Relaxed structures from a DFT study of TiN (Fm-3m); in biaxial tension in (110)

They can include metastable forms, forms that only their symmetry keeps from distorting, and reference structures, such as a clean host or a free molecule. Many lattices were held, and may come from another functional.

The crystal (TiN), relaxed in r2SCAN with its biaxial tensile strain held at 0.8% and its other strains free:
{"group": "Immm", "cell": {"a": 2.979, "b": 3.016, "c": 4.265}, "sites": [["N", "2c", 0, 0, 0.5], ["Ti", "2a", 0, 0, 0]]}

The crystal (TiN), relaxed in r2SCAN with its biaxial tensile strain held at 2% and its other strains free:
{"group": "Immm", "cell": {"a": 2.959, "b": 3.052, "c": 4.316}, "sites": [["N", "2c", 0, 0, 0.5], ["Ti", "2a", 0, 0, 0]]}

The crystal (TiN), relaxed in r2SCAN with its biaxial tensile strain held at 4% and its other strains free:
{"group": "Immm", "cell": {"a": 2.928, "b": 3.112, "c": 4.401}, "sites": [["N", "2c", 0, 0, 0.5], ["Ti", "2a", 0, 0, 0]]}

The crystal (TiN), relaxed in r2SCAN with its biaxial tensile strain held at 6% and its other strains free:
{"group": "Immm", "cell": {"a": 2.901, "b": 3.172, "c": 4.485}, "sites": [["N", "2c", 0, 0, 0.5], ["Ti", "2a", 0, 0, 0]]}

The crystal (TiN), relaxed in r2SCAN with its biaxial tensile strain held at 8% and its other strains free:
{"group": "Immm", "cell": {"a": 2.878, "b": 3.231, "c": 4.57}, "sites": [["N", "2c", 0, 0, 0.5], ["Ti", "2a", 0, 0, 0]]}

The crystal (TiN), relaxed in r2SCAN with its biaxial tensile strain held at 10% and its other strains free:
{"group": "Immm", "cell": {"a": 2.858, "b": 3.291, "c": 4.655}, "sites": [["N", "2c", 0, 0, 0.5], ["Ti", "2a", 0, 0, 0]]}

The crystal (TiN), relaxed in r2SCAN with its biaxial tensile strain held at 12% and its other strains free:
{"group": "Immm", "cell": {"a": 2.842, "b": 3.351, "c": 4.739}, "sites": [["N", "2c", 0, 0, 0.5], ["Ti", "2a", 0, 0, 0]]}

The crystal (TiN), relaxed in r2SCAN with its biaxial tensile strain held at 14% and its other strains free:
{"group": "Immm", "cell": {"a": 2.825, "b": 3.411, "c": 4.824}, "sites": [["N", "2c", 0, 0, 0.5], ["Ti", "2a", 0, 0, 0]]}

The crystal (TiN), relaxed in r2SCAN with its biaxial tensile strain held at 16% and its other strains free:
{"group": "Immm", "cell": {"a": 2.809, "b": 3.471, "c": 4.908}, "sites": [["N", "2c", 0, 0, 0.5], ["Ti", "2a", 0, 0, 0]]}

The crystal (TiN), relaxed in r2SCAN with its biaxial tensile strain held at 18% and its other strains free:
{"group": "Immm", "cell": {"a": 2.794, "b": 3.531, "c": 4.993}, "sites": [["N", "2c", 0, 0, 0.5], ["Ti", "2a", 0, 0, 0]]}

The crystal (TiN), relaxed in r2SCAN with its biaxial tensile strain held at 20% and its other strains free:
{"group": "Immm", "cell": {"a": 2.776, "b": 3.59, "c": 5.078}, "sites": [["N", "2c", 0, 0, 0.5], ["Ti", "2a", 0, 0, 0]]}

The crystal (TiN), relaxed in r2SCAN with its biaxial tensile strain held at 22% and its other strains free:
{"group": "Immm", "cell": {"a": 2.756, "b": 3.65, "c": 5.162}, "sites": [["N", "2c", 0, 0, 0.5], ["Ti", "2a", 0, 0, 0]]}

The crystal (TiN), relaxed in r2SCAN with its biaxial tensile strain held at 26% and its other strains free:
{"group": "Immm", "cell": {"a": 2.705, "b": 3.77, "c": 5.332}, "sites": [["N", "2c", 0, 0, 0.5], ["Ti", "2a", 0, 0, 0]]}

The crystal (TiN), relaxed in r2SCAN with its biaxial tensile strain held at 28% and its other strains free:
{"group": "Immm", "cell": {"a": 2.663, "b": 3.83, "c": 5.416}, "sites": [["N", "2c", 0, 0, 0.5], ["Ti", "2a", 0, 0, 0]]}

The crystal (TiN), relaxed in r2SCAN with its biaxial tensile strain held at 24% and its other strains free:
{"group": "Immm", "cell": {"a": 2.734, "b": 3.71, "c": 5.247}, "sites": [["N", "2c", 0, 0, 0.5], ["Ti", "2a", 0, 0, 0]]}

The crystal (TiN), relaxed in PBEsol with its biaxial tensile strain held at 0.8% and its other strains free:
{"group": "Immm", "cell": {"a": 2.959, "b": 2.996, "c": 4.237}, "sites": [["N", "2c", 0, 0, 0.5], ["Ti", "2a", 0, 0, 0]]}

The crystal (TiN), relaxed in PBEsol with its biaxial tensile strain held at 2% and its other strains free:
{"group": "Immm", "cell": {"a": 2.939, "b": 3.032, "c": 4.288}, "sites": [["N", "2c", 0, 0, 0.5], ["Ti", "2a", 0, 0, 0]]}

The crystal (TiN), relaxed in PBEsol with its biaxial tensile strain held at 4% and its other strains free:
{"group": "Immm", "cell": {"a": 2.907, "b": 3.091, "c": 4.372}, "sites": [["N", "2c", 0, 0, 0.5], ["Ti", "2a", 0, 0, 0]]}

The crystal (TiN), relaxed in PBEsol with its biaxial tensile strain held at 6% and its other strains free:
{"group": "Immm", "cell": {"a": 2.878, "b": 3.151, "c": 4.456}, "sites": [["N", "2c", 0, 0, 0.5], ["Ti", "2a", 0, 0, 0]]}

The crystal (TiN), relaxed in PBEsol with its biaxial tensile strain held at 8% and its other strains free:
{"group": "Immm", "cell": {"a": 2.855, "b": 3.21, "c": 4.54}, "sites": [["N", "2c", 0, 0, 0.5], ["Ti", "2a", 0, 0, 0]]}

The crystal (TiN), relaxed in PBEsol with its biaxial tensile strain held at 10% and its other strains free:
{"group": "Immm", "cell": {"a": 2.834, "b": 3.27, "c": 4.624}, "sites": [["N", "2c", 0, 0, 0.5], ["Ti", "2a", 0, 0, 0]]}

The crystal (TiN), relaxed in PBEsol with its biaxial tensile strain held at 12% and its other strains free:
{"group": "Immm", "cell": {"a": 2.817, "b": 3.329, "c": 4.708}, "sites": [["N", "2c", 0, 0, 0.5], ["Ti", "2a", 0, 0, 0]]}

The crystal (TiN), relaxed in PBEsol with its biaxial tensile strain held at 14% and its other strains free:
{"group": "Immm", "cell": {"a": 2.799, "b": 3.389, "c": 4.792}, "sites": [["N", "2c", 0, 0, 0.5], ["Ti", "2a", 0, 0, 0]]}

The crystal (TiN), relaxed in PBEsol with its biaxial tensile strain held at 16% and its other strains free:
{"group": "Immm", "cell": {"a": 2.783, "b": 3.448, "c": 4.876}, "sites": [["N", "2c", 0, 0, 0.5], ["Ti", "2a", 0, 0, 0]]}

The crystal (TiN), relaxed in PBEsol with its biaxial tensile strain held at 18% and its other strains free:
{"group": "Immm", "cell": {"a": 2.767, "b": 3.508, "c": 4.96}, "sites": [["N", "2c", 0, 0, 0.5], ["Ti", "2a", 0, 0, 0]]}

The crystal (TiN), relaxed in PBEsol with its biaxial tensile strain held at 20% and its other strains free:
{"group": "Immm", "cell": {"a": 2.749, "b": 3.567, "c": 5.044}, "sites": [["N", "2c", 0, 0, 0.5], ["Ti", "2a", 0, 0, 0]]}

The crystal (TiN), relaxed in PBEsol with its biaxial tensile strain held at 24% and its other strains free:
{"group": "Immm", "cell": {"a": 2.694, "b": 3.686, "c": 5.213}, "sites": [["N", "2c", 0, 0, 0.5], ["Ti", "2a", 0, 0, 0]]}

The crystal (TiN), relaxed in PBEsol with its biaxial tensile strain held at 26% and its other strains free:
{"group": "Immm", "cell": {"a": 2.653, "b": 3.745, "c": 5.297}, "sites": [["N", "2c", 0, 0, 0.5], ["Ti", "2a", 0, 0, 0]]}

The crystal (TiN), relaxed in PBEsol with its biaxial tensile strain held at 28% and its other strains free:
{"group": "Immm", "cell": {"a": 2.616, "b": 3.805, "c": 5.381}, "sites": [["N", "2c", 0, 0, 0.5], ["Ti", "2a", 0, 0, 0]]}

The crystal (TiN), relaxed in PBEsol with its biaxial tensile strain held at 22% and its other strains free:
{"group": "Immm", "cell": {"a": 2.726, "b": 3.626, "c": 5.129}, "sites": [["N", "2c", 0, 0, 0.5], ["Ti", "2a", 0, 0, 0]]}

The crystal (TiN), relaxed in RPBE with its biaxial tensile strain held at 0.8% and its other strains free:
{"group": "Immm", "cell": {"a": 3.007, "b": 3.045, "c": 4.307}, "sites": [["N", "2c", 0, 0, 0.5], ["Ti", "2a", 0, 0, 0]]}

The crystal (TiN), relaxed in RPBE with its biaxial tensile strain held at 2% and its other strains free:
{"group": "Immm", "cell": {"a": 2.988, "b": 3.082, "c": 4.358}, "sites": [["N", "2c", 0, 0, 0.5], ["Ti", "2a", 0, 0, 0]]}

The crystal (TiN), relaxed in RPBE with its biaxial tensile strain held at 4% and its other strains free:
{"group": "Immm", "cell": {"a": 2.957, "b": 3.142, "c": 4.444}, "sites": [["N", "2c", 0, 0, 0.5], ["Ti", "2a", 0, 0, 0]]}

The crystal (TiN), relaxed in RPBE with its biaxial tensile strain held at 6% and its other strains free:
{"group": "Immm", "cell": {"a": 2.929, "b": 3.202, "c": 4.529}, "sites": [["N", "2c", 0, 0, 0.5], ["Ti", "2a", 0, 0, 0]]}

The crystal (TiN), relaxed in RPBE with its biaxial tensile strain held at 8% and its other strains free:
{"group": "Immm", "cell": {"a": 2.907, "b": 3.263, "c": 4.614}, "sites": [["N", "2c", 0, 0, 0.5], ["Ti", "2a", 0, 0, 0]]}

The crystal (TiN), relaxed in RPBE with its biaxial tensile strain held at 10% and its other strains free:
{"group": "Immm", "cell": {"a": 2.889, "b": 3.323, "c": 4.7}, "sites": [["N", "2c", 0, 0, 0.5], ["Ti", "2a", 0, 0, 0]]}

The crystal (TiN), relaxed in RPBE with its biaxial tensile strain held at 12% and its other strains free:
{"group": "Immm", "cell": {"a": 2.872, "b": 3.384, "c": 4.785}, "sites": [["N", "2c", 0, 0, 0.5], ["Ti", "2a", 0, 0, 0]]}

The crystal (TiN), relaxed in RPBE with its biaxial tensile strain held at 14% and its other strains free:
{"group": "Immm", "cell": {"a": 2.855, "b": 3.444, "c": 4.871}, "sites": [["N", "2c", 0, 0, 0.5], ["Ti", "2a", 0, 0, 0]]}

The crystal (TiN), relaxed in RPBE with its biaxial tensile strain held at 16% and its other strains free:
{"group": "Immm", "cell": {"a": 2.841, "b": 3.505, "c": 4.956}, "sites": [["N", "2c", 0, 0, 0.5], ["Ti", "2a", 0, 0, 0]]}

The crystal (TiN), relaxed in RPBE with its biaxial tensile strain held at 18% and its other strains free:
{"group": "Immm", "cell": {"a": 2.826, "b": 3.565, "c": 5.042}, "sites": [["N", "2c", 0, 0, 0.5], ["Ti", "2a", 0, 0, 0]]}

The crystal (TiN), relaxed in RPBE with its biaxial tensile strain held at 20% and its other strains free:
{"group": "Immm", "cell": {"a": 2.81, "b": 3.625, "c": 5.127}, "sites": [["N", "2c", 0, 0, 0.5], ["Ti", "2a", 0, 0, 0]]}

The crystal (TiN), relaxed in RPBE with its biaxial tensile strain held at 24% and its other strains free:
{"group": "Immm", "cell": {"a": 2.769, "b": 3.746, "c": 5.298}, "sites": [["N", "2c", 0, 0, 0.5], ["Ti", "2a", 0, 0, 0]]}

The crystal (TiN), relaxed in RPBE with its biaxial tensile strain held at 26% and its other strains free:
{"group": "Immm", "cell": {"a": 2.731, "b": 3.807, "c": 5.384}, "sites": [["N", "2c", 0, 0, 0.5], ["Ti", "2a", 0, 0, 0]]}

The crystal (TiN), relaxed in RPBE with its biaxial tensile strain held at 28% and its other strains free:
{"group": "Immm", "cell": {"a": 2.696, "b": 3.867, "c": 5.469}, "sites": [["N", "2c", 0, 0, 0.5], ["Ti", "2a", 0, 0, 0]]}

The crystal (TiN), relaxed in RPBE with its biaxial tensile strain held at 22% and its other strains free:
{"group": "Immm", "cell": {"a": 2.792, "b": 3.686, "c": 5.213}, "sites": [["N", "2c", 0, 0, 0.5], ["Ti", "2a", 0, 0, 0]]}
